Relaxed structures from a DFT study of randomly placed Si atoms on Mo sites in MoSi2 (I4/mmm); 5.8 per 100 lattice sites, or 17% of the Mo sites

They can include metastable forms, forms that only their symmetry keeps from distorting, and reference structures, such as a clean host or a free molecule. Many lattices were held, and may come from another functional. Learned potentials proposed many of the starting structures, and made any amorphous part.

A periodic cell (52 Mo and 137 Si atoms), relaxed in PBEsol with the lattice free:
189
Lattice="-11.2891 4.8303 3.8746 6.4678 9.6356 7.8282 1.575 8.0356 -11.7146" pbc="T T T"
Si 1.501 8.025 -9.022
Si 1.687 11.014 -9.003
Si -0.417 9.943 -8.068
Mo -6.469 12.811 -7.867
Mo -0.079 6.383 -7.776
Mo -3.207 9.675 -7.833
Si 0.44 12.596 -7.672
Si -4.858 11.225 -6.553
Si -1.618 11.478 -6.59
Si -1.586 8.069 -6.52
Si 1.501 8.086 -6.493
Si -8.068 11.24 -6.539
Si -1.529 14.329 -6.545
Si -8.051 14.388 -6.52
Si 4.837 14.448 -6.491
Si 1.851 11.101 -6.44
Si -3.095 9.782 -5.306
Si -6.299 12.933 -5.329
Si -3.186 6.415 -5.172
Si -6.447 9.504 -5.205
Si 0.073 9.664 -5.207
Si 3.23 12.848 -5.175
Si -3.267 12.889 -5.236
Si -6.528 16.059 -5.186
Si -3.215 16.052 -5.205
Si -0.04 16.089 -5.169
Si 3.201 16.05 -5.194
Si 6.408 16.058 -5.163
Si -0.028 6.477 -5.143
Si 3.271 9.555 -5.125
Si 0.008 12.9 -5.106
Si -7.762 11.532 -3.998
Mo 1.514 4.806 -3.871
Mo 1.612 8.015 -3.853
Mo -1.612 8.122 -3.91
Si -4.439 8.232 -3.94
Mo -4.865 11.235 -3.936
Mo 1.647 11.231 -3.877
Mo -1.614 11.283 -3.938
Mo -7.976 14.268 -3.894
Mo -4.83 14.448 -3.933
Mo -1.655 14.484 -3.866
Mo 1.62 14.474 -3.865
Mo 4.829 14.456 -3.887
Mo 4.795 17.644 -3.918
Mo -4.857 17.656 -3.926
Mo -1.676 17.686 -3.905
Mo 1.592 17.675 -3.885
Si -1.342 4.521 -3.814
Mo 8.027 17.636 -3.836
Si -3.091 6.248 -2.69
Si -6.526 9.587 -2.656
Si 3.23 9.639 -2.577
Si -9.739 9.672 -2.644
Si 0.02 9.659 -2.593
Si -3.161 9.799 -2.577
Si -3.25 12.834 -2.622
Si 0.008 12.849 -2.58
Si 3.236 12.84 -2.587
Si -6.31 12.909 -2.555
Si 6.41 16.039 -2.572
Si -6.493 16.058 -2.644
Si -3.277 16.088 -2.624
Si -0.028 16.099 -2.607
Si 3.232 16.082 -2.606
Si -0.03 19.266 -2.595
Si 0.051 3.082 -2.487
Si -0.048 6.463 -2.519
Si -4.872 4.806 -1.361
Si -4.897 7.956 -1.353
Si -8.247 8.1 -1.36
Si -1.756 8.139 -1.358
Si 1.671 8.045 -1.282
Si -4.893 11.196 -1.305
Si 4.844 11.209 -1.266
Si -8.125 11.251 -1.314
Si 4.837 14.434 -1.271
Si -4.86 14.486 -1.296
Si -1.806 14.459 -1.322
Si 1.773 14.5 -1.276
Si -4.872 17.685 -1.305
Si -1.713 17.744 -1.315
Si 4.831 17.661 -1.312
Si -1.643 20.865 -1.287
Si -1.525 4.798 -1.249
Si 1.55 4.858 -1.214
Si -1.573 11.301 -1.239
Si 1.612 11.255 -1.234
Si 1.645 17.685 -1.247
Mo -3.269 3.2 -0.1
Mo -3.263 6.419 -0.085
Si -6.85 6.641 -0.002
Si -0.194 6.881 -0.006
Mo -6.529 9.619 -0.037
Mo -0.015 9.626 -0.003
Mo 3.252 9.616 0.016
Mo -3.293 9.653 -0.022
Mo -6.441 12.818 -0.006
Mo -3.305 12.82 -0.013
Mo 3.296 12.813 0.028
Si -0.01 13.509 -0.029
Mo -6.443 16.048 -0.009
Mo -3.294 16.071 -0.013
Si -0.309 16.111 -0.035
Mo 3.293 16.084 0.031
Mo -3.262 19.285 0.02
Mo -0.013 19.266 0.005
Mo 0.037 3.12 0.106
Mo 6.419 12.819 0.051
Si -4.953 4.869 1.143
Si -1.689 1.592 1.217
Si -1.597 4.831 1.23
Si 1.588 11.24 1.247
Si -1.597 11.271 1.23
Si -8.078 4.744 1.25
Si 1.571 4.863 1.259
Si -4.884 7.956 1.259
Si 1.659 8.023 1.29
Si -1.782 8.135 1.325
Si -8.071 11.226 1.287
Si -4.897 11.214 1.288
Si 4.836 11.19 1.32
Si -4.875 14.434 1.29
Si -1.797 14.454 1.32
Si 1.73 14.506 1.289
Si 1.631 17.618 1.299
Si -4.867 17.687 1.293
Si -1.721 17.703 1.306
Si -8.232 8.116 1.351
Si 4.822 14.424 1.362
Si -3.322 3.441 2.433
Si -6.461 6.496 2.549
Si -0.166 6.471 2.453
Si -3.183 9.775 2.54
Si -6.444 3.186 2.558
Si -3.153 6.275 2.589
Si -9.675 6.357 2.619
Si 3.289 6.425 2.598
Si -6.493 9.607 2.594
Si -0.01 9.628 2.584
Si 3.215 9.63 2.619
Si 6.528 12.717 2.599
Si -6.457 12.834 2.604
Si -3.255 12.822 2.602
Si -0.02 12.809 2.573
Si 3.151 12.785 2.61
Si -3.287 16.057 2.609
Si 0.042 16.151 2.643
Si -3.263 19.284 2.655
Si 1.462 5.156 3.72
Mo 1.559 14.402 3.844
Mo -4.919 4.823 3.85
Mo -8.095 8.012 3.906
Mo 1.596 7.977 3.9
Mo 4.831 8.02 3.926
Mo -1.668 8.091 3.909
Si -4.528 8.208 3.922
Mo -8.016 11.245 3.884
Mo -4.853 11.211 3.91
Mo -1.619 11.232 3.897
Mo 1.589 11.186 3.887
Mo 4.844 11.209 3.926
Mo -4.846 14.416 3.899
Mo -1.626 14.435 3.864
Mo -1.693 17.636 3.903
Si -6.428 6.484 5.101
Si -0.081 6.507 5.226
Si -6.503 9.627 5.194
Si -0.001 9.615 5.198
Si 3.206 9.604 5.194
Si -3.148 9.737 5.25
Si -3.225 12.839 5.187
Si -0.007 12.825 5.167
Si 3.163 12.818 5.176
Si -6.448 12.852 5.183
Si -3.237 15.99 5.184
Si 0.026 16.108 5.182
Si -4.846 11.248 6.509
Si -1.604 11.244 6.528
Si 1.613 11.214 6.495
Si 4.827 11.205 6.528
Si -4.84 14.42 6.519
Si -1.605 14.401 6.5
Mo -3.245 12.826 7.806
Mo -0.007 12.784 7.778
Mo -3.255 16.009 7.821
Si -4.854 11.259 9.092
Si 1.638 11.255 9.09
Si -4.842 14.422 9.117

A periodic cell (52 Mo and 137 Si atoms), relaxed in PBEsol with the lattice free:
189
Lattice="-11.3129 4.8827 3.9053 6.4338 9.6818 7.8252 -1.6435 8.0251 -11.6554" pbc="T T T"
Si -1.632 8.015 -9.004
Si -4.856 11.246 -9.047
Si -8.135 11.292 -8.976
Mo -3.258 9.68 -7.762
Mo -0.043 9.701 -7.768
Mo -6.472 9.668 -7.748
Mo -6.44 12.797 -7.723
Mo -3.247 12.827 -7.741
Si -1.614 8.035 -6.494
Si -4.878 8.076 -6.477
Si -1.62 11.264 -6.463
Si -8.193 14.373 -6.49
Si -4.838 14.383 -6.45
Si -4.856 11.224 -6.444
Si -11.336 11.25 -6.353
Si -8.106 11.284 -6.449
Si -3.284 6.488 -5.172
Si -6.596 9.578 -5.201
Si -3.174 9.628 -5.155
Si -0.025 9.658 -5.164
Si -0.043 12.889 -5.179
Si -6.521 12.97 -5.152
Si 0.015 6.435 -5.14
Si -9.606 9.568 -5.085
Si -9.817 12.849 -5.099
Si -3.232 12.878 -5.118
Si -0.047 16.081 -5.114
Si 3.206 16.065 -5.103
Mo -1.669 4.84 -3.954
Mo -4.866 8.088 -3.858
Mo -1.637 8.062 -3.854
Si -5.168 11.099 -3.873
Mo -1.626 11.287 -3.864
Mo 1.572 11.278 -3.87
Mo -8.113 14.54 -3.881
Mo -4.886 14.528 -3.886
Mo -1.649 14.497 -3.86
Mo 1.564 14.461 -3.867
Mo -8.027 7.995 -3.849
Mo -8.011 11.328 -3.841
Mo -4.867 17.73 -3.824
Mo -1.659 17.747 -3.805
Si -11.212 10.845 -3.745
Si 0.009 3.301 -2.695
Si 0.001 6.362 -2.678
Si -6.41 6.391 -2.582
Si -3.238 6.459 -2.575
Si -3.193 9.651 -2.577
Si -0.057 9.699 -2.565
Si -9.748 12.93 -2.599
Si -3.272 12.899 -2.606
Si -0.029 12.871 -2.585
Si 3.177 12.868 -2.56
Si -6.543 12.994 -2.555
Si -9.733 16.149 -2.585
Si -6.526 16.143 -2.561
Si -0.037 16.1 -2.594
Si 3.123 16.132 -2.618
Si -9.624 9.56 -2.452
Si -6.562 9.594 -2.501
Si -3.27 16.105 -2.543
Si -6.511 19.35 -2.524
Si -3.291 19.348 -2.492
Si -4.823 4.819 -1.268
Si -1.688 4.837 -1.317
Si -7.962 7.881 -1.288
Si -11.317 8.105 -1.328
Si -4.83 8.064 -1.251
Si -1.666 11.309 -1.259
Si -1.553 14.43 -1.295
Si -8.144 14.526 -1.257
Si -4.958 14.498 -1.277
Si 1.556 14.483 -1.271
Si 4.622 14.599 -1.299
Si -8.124 17.756 -1.253
Si -1.642 8.073 -1.234
Si 1.439 8.157 -1.239
Si -8.133 11.337 -1.243
Si -4.885 11.307 -1.245
Si 1.565 11.273 -1.249
Si -4.911 17.757 -1.18
Si -1.651 17.773 -1.213
Si 1.539 17.784 -1.248
Si -4.929 20.892 -1.172
Si 0.141 6.091 -0.196
Mo -3.223 3.19 -0.002
Mo 0.001 3.234 -0.039
Mo -9.692 6.431 -0.001
Mo -6.409 6.397 0.049
Mo -3.276 6.434 0.046
Si -9.273 9.413 -0.008
Mo -6.443 9.662 0.047
Mo -3.279 9.741 0.044
Mo -6.509 12.935 0.036
Mo -3.253 12.948 0.018
Mo -0.026 12.887 0.046
Mo 3.137 12.879 0.047
Si -3.161 15.82 0.016
Mo -0.019 16.107 0.014
Mo 3.068 16.155 0.02
Mo 3.184 9.691 0.058
Mo -0.061 9.754 0.075
Mo -9.744 12.974 0.078
Mo -6.55 16.135 0.051
Mo -3.267 19.342 0.129
Mo -6.539 19.351 0.079
Si 1.716 4.791 1.223
Si -1.497 1.682 1.313
Si -4.825 4.804 1.339
Si -1.636 4.825 1.289
Si -8.064 4.851 1.346
Si -1.545 8.004 1.267
Si -4.857 8.073 1.337
Si -4.891 11.342 1.331
Si -1.655 11.341 1.34
Si -4.97 14.489 1.341
Si 1.562 14.503 1.332
Si 4.62 14.599 1.321
Si -1.652 17.691 1.317
Si -7.926 7.913 1.36
Si 1.43 8.211 1.422
Si -8.108 11.315 1.366
Si 1.578 11.295 1.357
Si -8.15 14.532 1.356
Si -1.562 14.471 1.363
Si -4.872 17.655 1.351
Si -9.561 9.646 2.44
Si -9.806 6.581 2.521
Si 0.009 3.282 2.6
Si -3.187 6.364 2.627
Si -0.041 6.475 2.607
Si -3.272 9.85 2.604
Si 3.185 12.889 2.641
Si -3.257 12.96 2.628
Si -0.023 16.115 2.64
Si -6.312 6.478 2.705
Si 3.241 6.491 2.65
Si 3.191 9.69 2.659
Si -6.554 9.774 2.682
Si -0.048 9.769 2.718
Si -6.532 12.899 2.667
Si -0.008 12.908 2.67
Si -6.564 16.104 2.651
Si -3.309 16.172 2.663
Mo 1.634 4.845 3.836
Mo -11.291 4.906 3.906
Si -8.495 5.076 3.911
Mo -8.092 8.027 3.875
Si -1.837 8.301 3.93
Mo 4.811 11.288 3.919
Mo -4.833 11.395 3.941
Mo -4.886 14.512 3.935
Mo -1.618 14.508 3.936
Mo 1.599 14.532 3.944
Si -5.325 17.896 3.889
Si -4.393 8.124 3.959
Mo 1.622 8.11 3.965
Mo 1.589 11.324 3.974
Mo -1.655 11.362 3.964
Si -8.469 11.677 4.056
Si -6.465 9.706 5.145
Si 0.013 6.451 5.158
Si 3.212 6.452 5.196
Si 3.227 9.708 5.239
Si 3.216 12.913 5.21
Si -6.481 12.952 5.236
Si -0.035 12.952 5.237
Si -6.52 16.121 5.243
Si -3.269 16.111 5.198
Si -9.795 6.614 5.253
Si 0.008 9.726 5.262
Si -3.263 9.879 5.286
Si -3.259 12.971 5.251
Si -8.058 8.105 6.48
Si -4.894 8.12 6.509
Si -1.588 8.114 6.531
Si 1.488 11.388 6.537
Si 4.931 11.363 6.483
Si -4.878 14.543 6.548
Si -4.875 11.371 6.553
Si -1.633 11.358 6.575
Si -1.645 14.528 6.558
Mo -6.472 9.73 7.788
Si 3.192 10.078 7.834
Mo -3.251 12.943 7.867
Mo -0.027 12.939 7.852
Mo -6.493 12.965 7.864
Si -4.875 14.544 9.127
Si 1.476 11.4 9.178

A periodic cell (52 Mo and 137 Si atoms), relaxed in PBEsol with the lattice free:
189
Lattice="-4.8227 -4.7796 11.6756 -9.7194 9.7118 0.0328 -6.4212 -9.6798 -7.83" pbc="T T T"
Si -8.012 -8.11 -6.567
Si -11.251 -4.872 -6.539
Si -14.439 -1.58 -6.529
Si -9.48 -6.555 -5.266
Si -6.455 -6.454 -5.197
Si -12.893 -3.183 -5.152
Si -16.125 0.028 -5.205
Si -12.936 0.044 -5.2
Si -9.793 -3.11 -5.05
Si -11.017 -5.205 -4.064
Mo -4.691 -4.91 -3.984
Si -7.677 -1.868 -4.016
Mo -8.045 -11.251 -3.91
Mo -8.011 -8.134 -3.944
Mo -14.545 -1.559 -3.924
Mo -11.385 -1.483 -3.861
Mo -14.537 1.621 -3.908
Mo -11.331 1.647 -3.904
Si -8.298 -4.473 -3.592
Si -3.212 -3.184 -2.659
Si -9.664 -9.645 -2.629
Si -9.493 -6.492 -2.62
Si -12.903 -6.373 -2.64
Si -6.454 -6.404 -2.65
Si -16.123 -3.156 -2.627
Si -12.92 -3.18 -2.628
Si -16.131 0.044 -2.601
Si -6.47 0.037 -2.614
Si -12.972 0.072 -2.595
Si -9.715 0.054 -2.606
Si -9.661 3.248 -2.615
Si -6.318 -3.348 -2.528
Si -13.011 3.159 -2.534
Si -9.845 -3.045 -2.43
Si -8.158 -1.472 -1.496
Si -11.279 -7.99 -1.351
Si -11.254 -4.75 -1.351
Si -1.689 -1.494 -1.354
Si -8.008 -8.052 -1.325
Si -14.501 -4.78 -1.336
Si -4.803 -4.845 -1.286
Si -4.828 -1.619 -1.304
Si -17.731 -1.481 -1.271
Si -14.539 -1.546 -1.302
Si -11.421 -1.469 -1.258
Si -8.093 1.641 -1.284
Si -4.832 1.638 -1.306
Si -14.57 1.668 -1.272
Si -11.314 1.654 -1.3
Si -11.252 4.86 -1.345
Si -8.058 4.881 -1.234
Si -7.998 -4.773 -1.06
Mo -9.688 -6.475 -0.05
Mo -12.869 -9.602 -0.035
Mo -9.677 -9.63 -0.037
Mo -6.387 -6.503 0.031
Mo -16.073 -6.377 -0.012
Mo -12.907 -6.397 -0.026
Mo -16.161 -3.18 -0.015
Mo -3.09 -3.209 -0.033
Mo -13.017 -3.142 -0.011
Si -6.755 -2.827 -0.023
Mo -3.238 0.026 -0.018
Mo -16.132 0.079 0.037
Mo -12.956 0.083 0.017
Mo -9.725 0.121 0.027
Mo -6.426 0.084 -0.006
Mo -12.907 3.244 0.013
Mo -9.674 3.247 -0.009
Mo -6.439 3.236 0.005
Si -9.743 -2.874 0.072
Si -9.995 6.776 0.128
Si -11.292 -11.232 1.208
Si -4.802 -4.797 1.238
Si -11.358 -4.749 1.181
Si -14.482 -8.008 1.271
Si -11.297 -7.999 1.263
Si -8.068 -8.046 1.251
Si -17.605 -4.872 1.333
Si -14.497 -4.785 1.283
Si -4.826 -1.625 1.263
Si -17.712 -1.481 1.286
Si -14.543 -1.532 1.301
Si -11.388 -1.502 1.308
Si -1.71 -1.472 1.35
Si -8.101 -1.374 1.31
Si -4.837 1.636 1.288
Si -14.489 1.669 1.331
Si -11.321 1.681 1.305
Si -8.06 1.666 1.302
Si -11.315 4.811 1.27
Si -8.059 4.866 1.269
Si -8.004 -4.822 1.378
Si -9.697 -9.696 2.529
Si -9.806 -6.242 2.494
Si -12.864 -9.625 2.587
Si -6.263 -6.47 2.602
Si -16.05 -6.391 2.632
Si -12.912 -6.41 2.577
Si -19.335 -3.166 2.579
Si -9.616 -3.227 2.619
Si -6.506 -3.245 2.61
Si -3.191 -3.201 2.571
Si -16.09 -3.15 2.601
Si -12.935 -3.139 2.572
Si -3.257 0.039 2.616
Si -12.915 0.06 2.629
Si -9.727 0.09 2.614
Si -6.423 0.051 2.601
Si -12.903 3.292 2.617
Si -9.688 3.264 2.603
Si -6.512 3.254 2.619
Si -9.726 6.536 2.64
Si -16.107 0.072 2.665
Si -8.461 -7.85 3.743
Mo -11.239 -11.292 3.805
Mo -11.353 -4.737 3.837
Mo -17.645 -7.981 3.904
Mo -11.273 -8.027 3.863
Si -7.877 -5.265 3.945
Mo -14.495 -4.776 3.906
Mo -4.726 -4.789 3.892
Mo -17.715 -4.734 3.863
Mo -17.734 -1.58 3.858
Mo -11.318 -1.558 3.862
Mo -4.817 -1.571 3.893
Mo -14.512 -1.547 3.914
Mo -8.068 -1.522 3.869
Mo -8.079 1.64 3.929
Mo -4.846 1.649 3.89
Mo -11.295 1.676 3.937
Mo -11.278 4.889 3.899
Mo -8.126 4.897 3.88
Mo -14.481 -7.989 3.985
Mo -14.443 1.652 3.956
Si -9.626 -9.721 5.095
Si -19.38 -3.164 5.148
Si -9.671 -3.168 5.117
Si -6.449 -3.184 5.122
Si -3.185 -3.192 5.149
Si -12.836 -9.655 5.17
Si -6.25 -6.513 5.194
Si -12.872 -6.389 5.157
Si -16.119 -6.339 5.208
Si -9.813 -6.32 5.166
Si -16.098 -3.166 5.175
Si -12.948 -3.156 5.166
Si -12.879 0.046 5.213
Si -9.706 0.017 5.161
Si -16.178 0.126 5.154
Si -6.439 0.058 5.181
Si -12.895 3.296 5.228
Si -9.651 3.257 5.185
Si -11.138 -8.184 6.437
Si -8 -7.995 6.371
Si -17.807 -1.671 6.422
Si -11.371 -1.662 6.405
Si -14.517 -4.76 6.548
Si -8.038 -4.762 6.461
Si -4.861 -4.822 6.462
Si -11.317 -4.711 6.466
Si -7.987 -1.577 6.462
Si -14.497 -1.522 6.5
Si -4.87 -1.536 6.502
Si -11.301 1.747 6.529
Si -8.047 1.673 6.548
Si -11.183 4.801 6.459
Si -14.472 1.651 6.612
Mo -9.66 -6.346 7.714
Si -9.967 -0.193 7.691
Mo -6.415 -6.36 7.768
Mo -6.439 -3.176 7.766
Mo -12.911 -3.122 7.78
Mo -9.662 -3.129 7.753
Si -16.393 -0.194 7.766
Mo -12.796 0.065 7.815
Mo -12.856 3.371 7.834
Si -12.687 6.258 7.785
Si -8.088 -4.756 9.037
Si -4.847 -4.818 9.061
Si -11.364 -1.628 9.139
Si -8.021 -1.536 9.053
Si -14.535 1.643 9.131
Si -11.26 1.739 9.132
Si -6.452 -3.171 10.356
Si -9.63 0.091 10.403
Si -12.906 3.254 10.433
Mo -8.031 -1.566 11.659
Mo -14.527 4.922 11.676
